Relaxed crystal structures

GaNb4S8 (F-43m), relaxed in PBE:
{"group": "F-43m", "cell": {"a": 10.068}, "sites": [["Ga", "4a", 0, 0, 0], ["Nb", "16e", 0.3948, 0.3948, 0.3948], ["S", "16e", 0.1335, 0.1335, 0.1335], ["S", "16e", 0.6318, 0.6318, 0.6318]]}

Nb5GaSn2 (I4/mcm), relaxed in PBE:
{"group": "I4/mcm", "cell": {"a": 10.709, "c": 5.18}, "sites": [["Nb", "4b", 0, 0.5, 0.25], ["Nb", "16k", 0.0711, 0.2175, 0], ["Ga", "4a", 0, 0, 0.25], ["Sn", "8h", 0.1687, 0.6687, 0]]}

KPt4Ga8 (I4/m), relaxed in PBE:
{"group": "I4/m", "cell": {"a": 11.121, "c": 4.446}, "sites": [["K", "2b", 0, 0, 0.5], ["Pt", "8h", 0.2837, 0.0755, 0], ["Ga", "8h", 0.1585, 0.2615, 0], ["Ga", "8h", 0.4885, 0.1666, 0]]}

Hf5GaSn2 (I4/mcm), relaxed in PBE:
{"group": "I4/mcm", "cell": {"a": 11.053, "c": 5.53}, "sites": [["Hf", "4b", 0, 0.5, 0.25], ["Hf", "16k", 0.0751, 0.215, 0], ["Ga", "4a", 0, 0, 0.25], ["Sn", "8h", 0.1654, 0.6654, 0]]}

Hf5GaSb2 (I4/mcm), relaxed in PBE:
{"group": "I4/mcm", "cell": {"a": 10.986, "c": 5.53}, "sites": [["Hf", "4b", 0, 0.5, 0.25], ["Hf", "16k", 0.0747, 0.2144, 0], ["Ga", "4a", 0, 0, 0.25], ["Sb", "8h", 0.1647, 0.6647, 0]]}

GaNb4Te4Se4 (F-43m), relaxed in PBE:
{"group": "F-43m", "cell": {"a": 11.057}, "sites": [["Ga", "4a", 0, 0, 0], ["Nb", "16e", 0.4021, 0.4021, 0.4021], ["Te", "16e", 0.1368, 0.1368, 0.1368], ["Se", "16e", 0.6292, 0.6292, 0.6292]]}

Zr4VGaSb2 (I4/mcm), relaxed in PBE:
{"group": "I4/mcm", "cell": {"a": 10.944, "c": 5.391}, "sites": [["V", "4b", 0, 0.5, 0.25], ["Zr", "16k", 0.0797, 0.2154, 0], ["Ga", "4a", 0, 0, 0.25], ["Sb", "8h", 0.1537, 0.6537, 0]]}

Zr5GaSb2 (I4/mcm), relaxed in PBE:
{"group": "I4/mcm", "cell": {"a": 11.139, "c": 5.537}, "sites": [["Zr", "4b", 0, 0.5, 0.25], ["Zr", "16k", 0.0756, 0.2133, 0], ["Ga", "4a", 0, 0, 0.25], ["Sb", "8h", 0.1639, 0.6639, 0]]}

GaMo4Te4Se4 (F-43m), relaxed in PBE:
{"group": "F-43m", "cell": {"a": 10.77}, "sites": [["Ga", "4a", 0, 0, 0], ["Mo", "16e", 0.4045, 0.4045, 0.4045], ["Te", "16e", 0.1383, 0.1383, 0.1383], ["Se", "16e", 0.6307, 0.6307, 0.6307]]}

Hf5GaTe2 (I4/mcm), relaxed in PBE:
{"group": "I4/mcm", "cell": {"a": 10.911, "c": 5.595}, "sites": [["Hf", "4b", 0, 0.5, 0.25], ["Hf", "16k", 0.072, 0.2144, 0], ["Ga", "4a", 0, 0, 0.25], ["Te", "8h", 0.1665, 0.6665, 0]]}

Hf5GaSb3 (P63/mcm), relaxed in PBE:
{"group": "P6_3/mcm", "cell": {"a": 8.634, "c": 5.788}, "sites": [["Hf", "4d", "1/3", "2/3", 0], ["Hf", "6g", 0.2695, 0, 0.25], ["Sb", "6g", 0.6104, 0, 0.25], ["Ga", "2b", 0, 0, 0]]}
